Relaxed point defects in TaCu3Se4 (P-43m)

Each is one defect in a periodic cell, named by the atoms that it adds and removes. Nearby atoms may have rearranged, and its site needn't be the most stable one. Unless it was free, the lattice is the bulk crystal's, which may come from another functional.

One Se vacancy (Cu18Se23Ta6, charge +2), relaxed in r2SCAN+rVV10:
47
Lattice="-5.6138 -5.6138 5.6138 -5.6138 5.6138 5.6138 -5.6138 0 -11.2276" pbc="T T T"
Cu -5.824 -0.221 -8.335
Se -7.02 1.419 -7.058
Se -9.797 -1.452 -7
Ta -11.2 -5.573 -5.586
Ta -11.194 0.004 -5.58
Cu -8.399 -0.001 -5.606
Ta -5.582 0.041 -5.594
Cu -11.191 2.786 -5.594
Se -12.624 -1.446 -4.188
Se -7 -1.378 -4.189
Se -9.774 1.415 -4.166
Cu -11.219 -0.006 -2.789
Cu -5.578 0.031 -2.794
Se -7.013 -4.181 -1.419
Se -9.797 -1.373 -1.39
Se -4.193 -1.412 -1.412
Se -12.664 1.419 -1.413
Se -7.021 1.414 -1.405
Se -9.798 4.234 -1.438
Cu -13.941 -0.219 -0.204
Cu -8.404 -5.568 -0.002
Cu -11.223 -2.779 -0.012
Cu -5.602 -2.807 0.02
Ta -11.205 0.042 0.03
Cu -8.41 0.035 0.04
Ta -5.618 -0.004 0.011
Cu -2.813 -0.003 -0.015
Cu -11.225 2.84 -0.007
Cu -5.605 2.806 0.009
Se -9.791 -4.156 1.421
Se -12.657 -1.391 1.424
Se -7.03 -1.416 1.432
Se -4.194 1.406 1.429
Se -9.803 1.461 1.432
Se -7.038 4.211 1.411
Cu -11.215 0.027 2.814
Cu -5.605 -0.032 2.826
Se -7.041 -4.277 4.179
Se -9.807 -1.414 4.186
Se -6.996 1.407 4.215
Se -4.287 4.196 4.184
Cu -5.796 -2.749 5.441
Ta -11.218 0 5.607
Cu -8.401 -0.023 5.596
Se -7.038 4.184 6.932
Se -9.787 1.4 7.025
Cu -11.237 -0.006 8.406

One Se vacancy (Cu18Se23Ta6, charge -2), loosely relaxed in r2SCAN+rVV10:
47
Lattice="-5.6138 -5.6138 5.6138 -5.6138 5.6138 5.6138 -5.6138 0 -11.2276" pbc="T T T"
Cu -5.462 0.244 -8.559
Se -6.954 1.466 -7.127
Se -9.702 -1.425 -7.049
Se -9.791 4.143 -6.923
Cu -8.381 0.092 -5.679
Cu -10.544 -3.169 -5.558
Ta -11.184 -0.101 -5.645
Ta -5.615 0.067 -5.622
Ta -11.247 5.536 -5.467
Se -7.036 -1.403 -4.263
Se -12.466 -1.593 -4.236
Se -9.841 1.395 -4.247
Cu -11.227 -0.025 -2.832
Cu -5.667 -0.014 -2.811
Se -12.607 1.514 -1.481
Se -9.81 4.388 -1.533
Se -7.012 -4.193 -1.364
Se -9.878 -1.414 -1.367
Se -4.237 -1.433 -1.442
Se -7.077 1.385 -1.4
Cu -11.138 2.888 -0.101
Cu -5.552 -2.849 0.048
Cu -2.798 -0.109 -0.023
Cu -8.456 -0.04 0.036
Ta -5.636 -0.033 -0.01
Ta -11.299 0.079 -0.027
Cu -14.368 0.675 -0.035
Cu -5.659 2.783 0.023
Cu -8.433 -5.579 0.051
Cu -11.37 -2.724 0.08
Se -7.021 -1.463 1.423
Se -12.826 -1.185 1.353
Se -9.831 1.438 1.4
Se -4.204 1.367 1.384
Se -9.858 -4.142 1.465
Se -7.047 4.202 1.452
Cu -5.578 -0.061 2.79
Cu -11.275 0.004 2.797
Se -9.857 -1.441 4.194
Se -7.059 1.26 4.176
Se -6.989 -4.231 4.299
Ta -11.23 -0.029 5.649
Cu -5.744 2.747 5.552
Cu -8.384 -0.158 5.669
Se -7.17 4.018 7.034
Se -9.77 1.314 7.064
Cu -11.196 -0.069 8.508

One Se vacancy (Cu18Se23Ta6, charge +1, atomic moments summing to 0.6 μB), relaxed in r2SCAN+rVV10:
47
Lattice="-5.6138 -5.6138 5.6138 -5.6138 5.6138 5.6138 -5.6138 0 -11.2276" pbc="T T T"
Cu -5.794 -0.164 -8.342
Se -9.794 -1.445 -7.006
Se -7.024 1.429 -7.046
Ta -11.197 -0.003 -5.585
Cu -8.398 0 -5.606
Ta -5.589 0.039 -5.597
Cu -11.193 2.777 -5.59
Se -12.622 -1.447 -4.191
Se -7.002 -1.383 -4.186
Se -9.779 1.408 -4.17
Cu -11.219 -0.005 -2.79
Cu -5.582 0.025 -2.793
Se -7.013 -4.188 -1.423
Se -9.797 -1.381 -1.391
Se -4.194 -1.409 -1.408
Se -12.654 1.426 -1.416
Se -7.021 1.412 -1.403
Se -9.806 4.237 -1.441
Cu -13.95 -0.168 -0.181
Cu -8.408 -5.577 -0.007
Cu -11.229 -2.773 -0.001
Cu -5.606 -2.808 0.01
Ta -11.208 0.041 0.023
Cu -8.408 0.024 0.038
Ta -5.614 -0.003 0.014
Cu -2.826 0.001 -0.001
Cu -11.224 2.84 -0.008
Cu -5.607 2.807 0.011
Se -9.792 -4.161 1.42
Se -12.658 -1.378 1.423
Se -7.024 -1.42 1.433
Se -4.193 1.41 1.431
Se -9.797 1.459 1.428
Se -7.035 4.214 1.409
Cu -11.201 0.025 2.812
Cu -5.602 -0.027 2.823
Se -7.051 -4.247 4.17
Se -9.807 -1.418 4.194
Se -6.996 1.401 4.22
Se -4.24 4.178 4.175
Cu -5.763 -2.757 5.458
Ta -11.22 0 5.606
Cu -8.406 -0.024 5.604
Ta -5.651 5.578 5.577
Se -9.792 1.403 7.023
Se -7.048 4.173 6.983
Cu -11.226 -0.004 8.396

One Se vacancy (Cu18Se23Ta6, charge -1, atomic moments summing to 0.7 μB), loosely relaxed in r2SCAN+rVV10:
47
Lattice="-5.6138 -5.6138 5.6138 -5.6138 5.6138 5.6138 -5.6138 0 -11.2276" pbc="T T T"
Cu -5.57 0.152 -8.55
Se -7.004 1.467 -7.09
Se -9.723 -1.459 -7.03
Se -9.794 4.16 -6.985
Cu -8.386 0.04 -5.664
Ta -5.611 0.073 -5.653
Ta -11.18 -0.111 -5.625
Ta -11.247 5.535 -5.583
Cu -10.597 -3.17 -5.496
Se -7.001 -1.393 -4.259
Se -12.467 -1.613 -4.234
Se -9.824 1.369 -4.22
Cu -11.26 -0.028 -2.821
Cu -5.634 0.004 -2.822
Se -12.635 1.504 -1.456
Se -9.799 4.361 -1.509
Se -7.008 -4.175 -1.378
Se -9.888 -1.406 -1.371
Se -4.212 -1.418 -1.433
Se -7.06 1.392 -1.413
Cu -11.153 2.881 -0.094
Cu -8.427 -5.559 0.037
Cu -5.545 -2.838 0.041
Cu -2.81 -0.062 0.008
Cu -8.456 -0.024 0.01
Ta -5.631 -0.025 -0.01
Ta -11.301 0.078 -0.019
Cu -5.644 2.786 0.011
Cu -11.373 -2.718 0.068
Cu -14.341 0.617 0.062
Se -9.86 -4.132 1.43
Se -7.028 -1.452 1.41
Se -12.831 -1.19 1.367
Se -9.826 1.437 1.396
Se -4.215 1.376 1.408
Se -7.058 4.196 1.416
Cu -5.591 -0.074 2.802
Cu -11.27 0.014 2.795
Se -9.847 -1.438 4.18
Se -7.028 1.284 4.218
Se -6.994 -4.225 4.258
Ta -11.227 -0.024 5.626
Cu -5.668 2.74 5.599
Cu -8.377 -0.164 5.664
Se -9.764 1.318 7.048
Se -7.093 4.095 7.068
Cu -11.227 -0.06 8.441

One Cu vacancy (Cu17Se24Ta6, charge -1), loosely relaxed in r2SCAN+rVV10:
47
Lattice="-5.6138 -5.6138 5.6138 -5.6138 5.6138 5.6138 -5.6138 0 -11.2276" pbc="T T T"
Cu -5.598 0.05 -8.433
Se -9.819 -1.412 -7.015
Se -7.022 1.42 -7.011
Cu -11.225 -2.805 -5.566
Cu -8.416 0.007 -5.604
Ta -5.609 -0.004 -5.619
Se -9.788 -4.208 -4.222
Se -12.651 -1.392 -4.183
Se -7.023 -1.419 -4.205
Se -9.817 1.431 -4.224
Se -12.62 4.213 -4.208
Cu -5.607 -0.013 -2.809
Cu -11.234 0.052 -2.805
Se -15.407 -1.388 -1.41
Se -9.848 -1.402 -1.421
Se -4.195 -1.419 -1.413
Se -12.65 1.405 -1.393
Se -7.025 1.4 -1.415
Se -9.814 4.217 -1.439
Cu -11.232 -2.796 0.04
Cu -5.604 -2.815 0.012
Ta -16.781 0.01 -0.003
Ta -11.293 0.004 0.004
Cu -8.452 -0.003 -0.013
Ta -5.617 -0.012 -0.001
Cu -2.786 0.001 -0.022
Cu -11.219 2.801 -0.035
Cu -5.605 2.795 0.01
Se -9.795 -4.221 1.412
Se -12.651 -1.386 1.399
Se -7.044 -1.418 1.406
Se -9.826 1.402 1.409
Se -4.194 1.39 1.413
Se -7.04 4.195 1.4
Cu -11.215 -0.041 2.8
Cu -5.625 -0.019 2.802
Se -7.005 -4.194 4.198
Se -9.802 -1.424 4.214
Se -12.621 1.406 4.187
Se -7.041 1.401 4.187
Cu -14.029 -0.001 5.584
Ta -11.226 -0.007 5.616
Cu -8.429 0.001 5.615
Ta -5.623 0.005 5.616
Cu -5.61 2.826 5.556
Se -9.818 1.399 7.04
Cu -11.233 -0.04 8.426

One Ta vacancy (Cu18Se24Ta5, charge -5), loosely relaxed in r2SCAN+rVV10:
47
Lattice="-5.6138 -5.6138 5.6138 -5.6138 5.6138 5.6138 -5.6138 0 -11.2276" pbc="T T T"
Cu -5.614 -0.005 -8.767
Se -6.989 1.393 -7.092
Ta -5.612 -0.01 -5.703
Cu -8.422 0.055 -5.646
Se -7.031 -1.414 -4.266
Se -12.604 -1.421 -4.228
Se -4.189 1.368 -4.234
Se -9.84 1.474 -4.246
Se -9.691 -4.053 -4.07
Cu -5.598 -0.068 -2.848
Cu -11.227 0.046 -2.813
Se -15.28 -1.516 -1.541
Se -9.835 4.211 -1.506
Se -9.853 -1.396 -1.406
Se -4.132 -1.39 -1.401
Se -12.67 1.384 -1.381
Se -7.017 1.394 -1.447
Cu -11.189 2.795 -0.054
Cu -11.262 -2.82 0.015
Cu -5.57 -2.815 -0.022
Cu -14.331 0.014 0.023
Ta -11.288 -0.003 0.028
Cu -8.428 -0.001 -0.007
Ta -5.568 -0.004 -0.027
Cu -2.469 0.01 -0.014
Cu -5.644 2.793 0.043
Cu -8.418 5.5 -0.006
Se -12.697 -1.41 1.41
Se -6.998 -1.398 1.4
Se -9.826 1.394 1.438
Se -4.16 1.377 1.365
Se -1.567 -1.545 1.542
Se -7.015 4.191 1.489
Cu -11.238 -0.069 2.849
Cu -5.609 0.044 2.806
Se -7.147 -4.056 4.062
Se -4.232 -1.415 4.222
Se -12.642 1.372 4.231
Se -6.99 1.476 4.234
Se -9.804 -1.407 4.268
Cu -5.609 -3.059 5.607
Ta -5.613 0.012 5.613
Cu -8.412 0.06 5.64
Cu -5.611 3.188 5.611
Ta -11.229 -0.006 5.709
Se -9.835 1.405 7.08
Cu -11.234 0.001 8.722

One Ta vacancy (Cu18Se24Ta5, charge -4, atomic moments summing to 0.8 μB), relaxed in r2SCAN+rVV10:
47
Lattice="-5.6138 -5.6138 5.6138 -5.6138 5.6138 5.6138 -5.6138 0 -11.2276" pbc="T T T"
Cu -5.603 0.018 -8.628
Se -7.01 1.416 -7.067
Ta -5.614 -0.006 -5.681
Ta -11.221 0.007 -5.618
Cu -8.417 0.043 -5.645
Se -7.038 -1.42 -4.256
Se -12.597 -1.428 -4.226
Se -9.818 1.449 -4.229
Se -4.199 1.382 -4.218
Se -9.756 -4.122 -4.126
Cu -5.616 -0.057 -2.849
Cu -11.227 0.041 -2.812
Se -15.296 -1.528 -1.536
Se -9.807 4.205 -1.464
Se -9.852 -1.401 -1.402
Se -4.174 -1.418 -1.43
Se -12.669 1.405 -1.4
Se -7.02 1.398 -1.439
Cu -2.607 0.003 -0.066
Cu -11.264 -2.813 0.024
Cu -5.586 -2.821 -0.005
Cu -14.274 0.031 -0.041
Ta -11.286 0.001 0.022
Cu -8.428 -0.002 -0.005
Ta -5.577 -0.007 -0.024
Cu -11.193 2.8 -0.034
Cu -5.652 2.8 0.041
Cu -8.412 5.515 0.037
Se -12.706 -1.396 1.406
Se -7.005 -1.403 1.405
Se -1.418 -1.396 1.4
Se -9.829 1.39 1.44
Se -4.176 1.392 1.378
Se -7.001 4.2 1.512
Cu -5.615 0.038 2.804
Cu -11.241 -0.067 2.853
Se -7.14 -4.091 4.098
Se -4.216 -1.417 4.201
Se -12.647 1.368 4.244
Se -7.01 1.45 4.222
Se -9.808 -1.409 4.27
Cu -5.592 -2.995 5.56
Cu -5.582 3.033 5.58
Ta -11.223 -0.004 5.713
Cu -8.415 0.047 5.656
Se -9.82 1.416 7.096
Cu -11.199 0.031 8.691

One interstitial Se atom (Cu18Se25Ta6, charge -2), loosely relaxed in r2SCAN+rVV10:
49
Lattice="-5.6138 -5.6138 5.6138 -5.6138 5.6138 5.6138 -5.6138 0 -11.2276" pbc="T T T"
Cu -5.74 -0.135 -8.43
Se -6.975 1.476 -7.123
Se -9.799 -1.427 -7.036
Se -9.762 4.185 -6.971
Ta -5.568 0.086 -5.665
Cu -8.432 0.172 -5.731
Se -10.212 -4.165 -4.227
Se -7.06 -1.067 -4.204
Se -9.827 1.425 -4.23
Cu -11.194 -0.027 -2.805
Cu -5.54 0.15 -2.806
Se -12.609 1.413 -1.626
Se -9.755 -1.377 -1.479
Se -4.256 -1.453 -1.443
Se -6.987 1.448 -1.404
Se -9.818 4.174 -1.419
Se -7.007 -4.178 -1.028
Cu -11.112 -2.75 -0.112
Cu -2.856 -0.063 -0.072
Cu -8.426 -0.018 -0.053
Ta -0.115 -0.052 -0.045
Ta -5.619 -0.007 -0.004
Cu -5.519 2.79 -0.006
Cu -14.122 0.112 0.075
Ta -11.336 0.086 0.11
Cu -11.322 2.875 0.094
Cu -8.407 5.475 0.121
Cu -5.506 -2.801 0.223
Se -9.727 -4.161 1.37
Se -12.545 -1.691 1.375
Se -7.018 -1.387 1.446
Se -9.594 1.394 1.389
Se -4.141 1.378 1.4
Se -6.951 4.089 1.478
Se -12.861 1.511 1.641
Cu -5.568 -0.005 2.791
Cu -11.266 0.076 2.895
Se -7.115 -4.29 4.06
Se -9.782 -1.397 4.18
Se -7.015 1.392 4.158
Cu -5.824 -2.806 5.453
Cu -8.395 0.002 5.589
Ta -5.605 -0.012 5.599
Cu -5.623 2.782 5.576
Ta -11.158 -0.043 5.72
Se -7.037 -1.414 6.995
Se -7.122 4.102 6.974
Se -9.698 1.359 7.129
Cu -11.162 -0.076 8.448

One interstitial Se atom (Cu18Se25Ta6, charge -1, atomic moments summing to 0.8 μB), loosely relaxed in r2SCAN+rVV10:
49
Lattice="-5.6138 -5.6138 5.6138 -5.6138 5.6138 5.6138 -5.6138 0 -11.2276" pbc="T T T"
Cu -5.677 -0.051 -8.472
Se -6.979 1.435 -7.09
Ta -5.541 0.037 -5.687
Cu -8.398 0.078 -5.662
Ta -11.217 0.027 -5.616
Cu -11.187 2.819 -5.58
Se -10.21 -4.054 -4.308
Se -6.976 -1.287 -4.281
Se -9.789 1.408 -4.196
Cu -11.222 0.002 -2.791
Cu -5.583 0.039 -2.829
Se -9.764 -1.36 -1.481
Se -12.608 1.443 -1.525
Se -9.742 4.228 -1.506
Se -4.268 -1.465 -1.407
Se -7.01 1.42 -1.441
Se -15.389 -1.391 -1.348
Se -6.943 -4.113 -1.023
Cu -11.04 -2.82 -0.127
Cu -2.875 -0.052 -0.064
Ta -0.145 -0.005 -0.058
Cu -11.169 2.831 -0.058
Cu -5.55 2.798 -0.059
Cu -8.461 0.026 -0.036
Ta -5.644 0.002 -0.003
Cu -14.15 0.153 -0.01
Ta -11.345 0.005 0.104
Cu -8.357 5.502 0.066
Cu -5.484 -2.774 0.302
Se -9.72 -4.243 1.386
Se -12.464 -1.782 1.376
Se -9.729 1.411 1.392
Se -4.172 1.402 1.381
Se -7.053 -1.35 1.466
Se -6.95 4.102 1.451
Se -13.075 1.239 1.846
Cu -5.612 0.056 2.805
Cu -11.24 -0.038 2.872
Se -7.16 -4.278 4.045
Se -9.761 -1.363 4.201
Se -4.212 -1.382 4.175
Se -6.999 1.475 4.197
Cu -5.875 -2.752 5.389
Cu -8.389 0.08 5.594
Ta -11.139 -0.015 5.744
Se -7.059 -1.374 6.988
Se -7.101 4.156 6.997
Se -9.694 1.373 7.181
Cu -11.191 -0.061 8.45

One interstitial Cu atom (Cu19Se24Ta6, charge +1), relaxed in r2SCAN+rVV10:
49
Lattice="-5.6138 -5.6138 5.6138 -5.6138 5.6138 5.6138 -5.6138 0 -11.2276" pbc="T T T"
Cu -5.618 -0.055 -8.431
Se -7.019 1.376 -7.049
Cu -8.42 -0.026 -5.646
Ta -5.621 -0.039 -5.616
Cu -11.197 2.81 -5.639
Se -9.83 -4.173 -4.166
Se -7.065 -1.414 -4.158
Se -9.793 1.401 -4.228
Se -4.181 1.375 -4.227
Cu -11.185 -0.039 -2.846
Cu -5.569 -0.015 -2.809
Se -9.796 -1.448 -1.463
Se -12.618 1.377 -1.474
Se -7.072 -4.171 -1.425
Se -15.403 -1.385 -1.423
Se -4.165 -1.418 -1.427
Se -7.008 1.405 -1.445
Se -9.841 4.146 -1.416
Cu -11.186 -2.851 -0.055
Cu -8.4 -0.045 -0.071
Cu -5.592 -2.795 -0.018
Cu -14.001 0.01 0.012
Ta -11.212 -0.04 -0.037
Ta -5.595 0.002 -0.014
Cu -2.792 0.013 -0.027
Cu -11.246 2.747 0.015
Cu -5.596 2.815 -0.024
Cu -8.432 5.566 -0.035
Se -12.623 -1.48 1.374
Se -7.017 -1.413 1.398
Se -9.758 1.366 1.372
Se -4.18 1.425 1.392
Se -7.015 4.206 1.395
Cu -12.942 1.7 1.684
Cu -11.25 0.01 2.752
Cu -5.604 0.012 2.781
Se -7.01 -4.2 4.175
Se -9.82 -1.38 4.163
Se -4.196 -1.413 4.161
Se -7.012 1.431 4.168
Cu -5.607 -2.797 5.572
Ta -11.23 0.009 5.588
Cu -8.414 0.025 5.576
Ta -5.612 0.004 5.582
Se -7.03 -1.414 6.991
Se -9.807 1.419 6.995
Se -7.021 4.191 6.99
Cu -11.213 0.009 8.394
Ta -11.219 0.005 11.211

One interstitial Ta atom (Cu18Se24Ta7, charge +5), loosely relaxed in r2SCAN+rVV10:
49
Lattice="-5.6138 -5.6138 5.6138 -5.6138 5.6138 5.6138 -5.6138 0 -11.2276" pbc="T T T"
Cu -5.768 -0.196 -8.36
Se -7.028 1.398 -7.028
Ta -8.424 -2.809 -5.62
Cu -8.414 -0.005 -5.613
Ta -5.575 0.023 -5.616
Cu -11.176 2.801 -5.627
Se -9.805 1.39 -4.198
Se -9.796 -4.205 -4.085
Se -7.03 -1.44 -4.077
Cu -11.072 -0.197 -2.868
Cu -5.487 0.14 -2.751
Se -12.675 1.403 -1.543
Se -7.041 -4.187 -1.406
Se -4.182 -1.403 -1.437
Se -7.031 1.426 -1.42
Se -9.789 4.212 -1.399
Se -9.785 -1.441 -1.333
Cu -8.397 -5.602 0.029
Cu -11.262 -2.812 0.016
Cu -5.607 -2.795 0.002
Cu -14.036 -0.042 0.004
Ta -11.213 -0.014 0.036
Cu -8.396 0.023 0.024
Ta -5.61 -0.005 0.001
Cu -2.822 0.022 -0.018
Cu -11.201 2.802 -0.023
Cu -5.607 2.812 0.002
Se -9.793 -4.175 1.379
Se -12.639 -1.41 1.43
Se -7.027 -1.401 1.445
Se -9.814 1.403 1.412
Se -4.187 1.431 1.416
Se -7.026 4.195 1.432
Cu -11.229 0.013 2.825
Cu -5.727 0.153 2.758
Se -4.193 -1.434 4.073
Se -7.035 -4.216 4.182
Se -9.809 -1.409 4.185
Se -7.04 1.442 4.242
Cu -5.651 -2.815 5.599
Ta -11.228 -0.002 5.614
Cu -8.437 0.008 5.596
Ta -5.648 0.02 5.62
Ta -5.638 5.598 5.571
Se -7.05 4.164 6.944
Se -7.046 -1.42 7.011
Se -9.797 1.427 7.018
Cu -11.225 0.011 8.395
Se -9.818 -1.407 9.794

One interstitial Ta atom (Cu18Se24Ta7, charge +3), loosely relaxed in r2SCAN+rVV10:
49
Lattice="-5.6138 -5.6138 5.6138 -5.6138 5.6138 5.6138 -5.6138 0 -11.2276" pbc="T T T"
Cu -5.627 0.004 -8.439
Se -7.033 1.406 -7.028
Cu -8.422 -0.024 -5.636
Ta -5.601 0.003 -5.637
Se -9.8 -4.175 -4.221
Se -7.025 -1.446 -4.193
Se -9.799 1.406 -4.207
Cu -11.16 -0.079 -2.86
Cu -5.569 -0.011 -2.807
Se -7.018 -4.177 -1.459
Se -9.729 -1.531 -1.539
Se -9.776 4.247 -1.478
Se -4.154 -1.388 -1.416
Se -12.684 1.43 -1.373
Se -7.034 1.399 -1.446
Cu -14.096 -0.132 -0.151
Cu -11.174 -2.839 -0.07
Ta -11.135 -0.108 -0.123
Cu -8.387 -0.1 -0.103
Cu -11.106 2.823 -0.136
Cu -5.566 -2.786 -0.026
Ta -5.605 0.01 0
Cu -2.816 0.048 0.016
Cu -5.655 2.805 0.013
Se -9.811 -4.204 1.393
Se -7.023 -1.424 1.4
Se -1.427 -1.388 1.416
Se -12.685 -1.348 1.437
Ta -12.691 1.433 1.434
Se -9.852 1.42 1.415
Se -4.218 1.441 1.42
Se -7.047 4.238 1.405
Cu -11.09 -0.116 2.832
Cu -5.634 0.018 2.794
Se -4.284 4.155 4.125
Se -7.047 -4.179 4.192
Se -4.198 -1.401 4.161
Se -7.044 1.434 4.185
Se -9.769 -1.463 4.252
Cu -5.62 -2.785 5.55
Cu -14.029 0.005 5.592
Ta -11.203 -0.014 5.619
Cu -8.419 0.033 5.605
Ta -5.622 0.01 5.586
Cu -5.637 2.803 5.635
Ta -5.651 5.601 5.571
Se -7.035 -1.42 7.007
Se -9.821 1.429 7.011
Cu -11.26 0.056 8.396

One interstitial Ta atom (Cu18Se24Ta7, charge +4, atomic moments summing to 0.7 μB), loosely relaxed in r2SCAN+rVV10:
49
Lattice="-5.6138 -5.6138 5.6138 -5.6138 5.6138 5.6138 -5.6138 0 -11.2276" pbc="T T T"
Cu -5.774 -0.193 -8.351
Se -7.035 1.398 -7.021
Ta -8.424 -2.813 -5.615
Cu -8.415 -0.012 -5.616
Ta -5.575 0.024 -5.613
Cu -11.176 2.802 -5.624
Se -9.795 1.39 -4.207
Se -9.831 -4.235 -4.077
Se -7.004 -1.41 -4.072
Cu -11.072 -0.183 -2.872
Cu -5.469 0.148 -2.747
Se -12.637 1.378 -1.54
Se -7.033 -4.19 -1.412
Se -4.179 -1.4 -1.426
Se -7.023 1.432 -1.427
Se -9.795 4.203 -1.395
Se -9.788 -1.447 -1.349
Cu -11.258 -2.814 0.011
Cu -5.608 -2.794 0.003
Cu -14.034 -0.036 0.009
Ta -11.206 -0.027 0.032
Cu -8.396 0.02 -0.005
Ta -5.611 0.001 0.001
Cu -2.824 0.023 -0.005
Cu -11.209 2.799 -0.013
Cu -5.608 2.816 0.003
Se -9.781 -4.17 1.373
Se -12.643 -1.414 1.424
Se -7.036 -1.397 1.432
Se -9.808 1.399 1.4
Se -4.195 1.436 1.42
Se -7.025 4.198 1.433
Cu -11.226 0.012 2.819
Cu -5.742 0.158 2.751
Se -4.222 -1.411 4.069
Se -7.038 -4.21 4.196
Se -9.812 -1.409 4.184
Se -7.046 1.448 4.245
Cu -5.64 -2.816 5.602
Cu -14.005 0.005 5.631
Ta -11.227 -0.002 5.614
Cu -8.44 0.002 5.597
Ta -5.649 0.023 5.619
Ta -5.643 5.59 5.576
Se -7.041 -1.423 7.007
Se -9.802 1.424 7.022
Se -7.055 4.157 6.955
Cu -11.23 0.017 8.401
Se -9.811 -1.404 9.801

One interstitial Ta atom (Cu18Se24Ta7, charge +2, atomic moments summing to 0.7 μB), loosely relaxed in r2SCAN+rVV10:
49
Lattice="-5.6138 -5.6138 5.6138 -5.6138 5.6138 5.6138 -5.6138 0 -11.2276" pbc="T T T"
Cu -5.627 0.016 -8.443
Se -7.033 1.412 -7.038
Cu -8.414 -0.031 -5.642
Ta -5.606 0.001 -5.64
Cu -11.241 2.8 -5.597
Se -9.829 -4.153 -4.216
Se -6.999 -1.449 -4.206
Se -9.79 1.397 -4.212
Cu -11.157 -0.077 -2.852
Cu -5.575 -0.008 -2.816
Se -6.999 -4.17 -1.454
Se -9.721 -1.531 -1.537
Se -9.773 4.26 -1.487
Se -4.165 -1.391 -1.414
Se -12.661 1.438 -1.4
Se -7.036 1.397 -1.441
Cu -11.088 2.822 -0.155
Cu -11.169 -2.841 -0.085
Cu -14.09 -0.136 -0.149
Ta -11.149 -0.098 -0.105
Cu -8.406 -0.082 -0.083
Cu -8.412 -5.593 -0.038
Cu -5.581 -2.788 -0.013
Ta -5.611 0.009 0
Cu -2.814 0.041 0.012
Cu -5.654 2.802 0.017
Se -9.809 -4.2 1.389
Se -12.668 -1.391 1.432
Se -7.031 -1.416 1.406
Se -1.414 -1.389 1.409
Se -9.863 1.431 1.434
Se -4.214 1.436 1.421
Se -7.062 4.228 1.396
Ta -12.714 1.445 1.452
Cu -11.089 -0.151 2.833
Cu -5.632 0.016 2.796
Se -4.282 4.16 4.124
Se -7.043 -4.186 4.189
Se -4.202 -1.401 4.161
Se -7.042 1.43 4.19
Se -9.761 -1.464 4.269
Cu -5.629 -2.782 5.548
Ta -11.215 -0.013 5.611
Cu -8.422 0.044 5.626
Ta -5.62 0.009 5.59
Ta -5.636 5.605 5.57
Se -7.033 -1.413 7.011
Se -9.833 1.433 7.021
Cu -11.272 0.031 8.388

Se in place of one Cu atom (Cu17Se25Ta6, charge +3), loosely relaxed in r2SCAN+rVV10:
48
Lattice="-5.6138 -5.6138 5.6138 -5.6138 5.6138 5.6138 -5.6138 0 -11.2276" pbc="T T T"
Cu -5.732 -0.025 -8.417
Se -7.034 1.452 -6.997
Cu -8.415 -0.022 -5.608
Ta -5.609 0.01 -5.606
Se -12.636 -1.381 -4.166
Se -7.002 -1.428 -4.2
Se -9.801 1.457 -4.234
Se -10.096 -4.096 -4.146
Cu -11.105 -0.024 -2.827
Cu -5.57 -0.023 -2.807
Se -12.387 1.474 -1.481
Se -9.83 4.231 -1.466
Se -9.69 -1.41 -1.446
Se -4.195 -1.448 -1.418
Se -6.984 1.411 -1.447
Cu -11.086 -2.821 -0.055
Cu -5.606 -2.826 0.004
Ta -11.05 -0.003 0.005
Cu -8.341 0.01 -0.015
Ta -5.611 -0.022 -0.001
Cu -2.892 0.009 -0.007
Ta -0.188 0.009 -0.016
Cu -11.138 2.827 0.026
Cu -5.609 2.8 0.007
Se -14.041 -0.016 0.091
Se -9.77 -4.224 1.415
Se -7.023 -1.44 1.418
Se -1.533 -1.417 1.422
Se -9.686 1.434 1.403
Se -4.229 1.416 1.438
Se -7.078 4.192 1.377
Se -12.303 -1.514 1.521
Cu -11.069 0.043 2.832
Cu -5.632 -0.017 2.805
Se -12.595 1.397 4.148
Se -4.523 4.127 4.083
Se -7.167 -4.18 4.183
Se -9.761 -1.43 4.237
Se -4.218 -1.423 4.203
Se -7.055 1.398 4.188
Cu -5.734 -2.775 5.542
Cu -14.029 0.022 5.55
Ta -11.226 -0.023 5.612
Cu -8.431 0.024 5.649
Ta -5.618 0.018 5.603
Cu -5.728 2.802 5.648
Se -9.845 1.399 7.067
Cu -11.379 0.055 8.386

Se in place of one Cu atom (Cu17Se25Ta6, charge +1), loosely relaxed in r2SCAN+rVV10:
48
Lattice="-5.6138 -5.6138 5.6138 -5.6138 5.6138 5.6138 -5.6138 0 -11.2276" pbc="T T T"
Cu -5.7 0.046 -8.451
Se -7.016 1.474 -7.014
Cu -8.418 0.038 -5.646
Ta -5.625 -0.018 -5.641
Se -7.067 -1.42 -4.251
Se -9.797 1.51 -4.286
Se -9.949 -4.146 -4.209
Se -12.601 -1.345 -4.158
Se -4.109 1.295 -4.226
Cu -5.65 -0.028 -2.832
Cu -11.172 0.154 -2.84
Se -9.83 -1.305 -1.495
Se -12.632 1.509 -1.548
Se -9.859 4.221 -1.506
Se -4.244 -1.42 -1.425
Se -7.043 1.405 -1.428
Cu -10.971 -2.876 -0.138
Cu -11.272 2.814 -0.12
Cu -8.397 5.536 -0.099
Cu -5.663 -2.804 -0.006
Ta -11.382 0.023 -0.047
Cu -8.485 0.023 -0.024
Ta -5.664 -0.01 -0.007
Cu -2.883 0.019 -0.028
Ta -0.103 0.05 -0.024
Cu -5.591 2.809 -0.025
Se -13.682 -0.772 0.772
Se -9.855 1.478 1.297
Se -7.104 -1.413 1.393
Se -1.492 -1.384 1.394
Se -4.252 1.404 1.418
Se -7.044 4.168 1.378
Se -11.886 -1.833 1.81
Cu -5.707 0.001 2.785
Cu -10.972 0.113 2.866
Se -12.619 1.38 4.142
Se -4.357 4.243 4.133
Se -7.128 -4.147 4.19
Se -4.239 -1.367 4.168
Se -7.085 1.436 4.187
Se -9.688 -1.377 4.294
Cu -5.653 -2.75 5.572
Ta -11.229 -0.002 5.622
Ta -5.622 0.058 5.591
Cu -5.691 2.861 5.568
Cu -8.396 0.083 5.724
Se -9.877 1.454 7.058
Cu -11.343 0.067 8.389
